Relaxed crystal structures

In2TiO5 (Pnma), relaxed in HSEsol:
{"group": "Pnma", "cell": {"a": 7.197, "b": 3.47, "c": 14.792}, "sites": [["In", "4c", 0.0997, 0.25, 0.0837], ["In", "4c", 0.1727, 0.25, 0.7395], ["Ti", "4c", 0.1083, 0.25, 0.4226], ["O", "4c", 0.2404, 0.25, 0.3196], ["O", "4c", 0.3462, 0.25, 0.4956], ["O", "4c", 0.3712, 0.25, 0.1489], ["O", "4c", 0.4282, 0.25, 0.9547], ["O", "4c", 0.4393, 0.25, 0.6753]]}
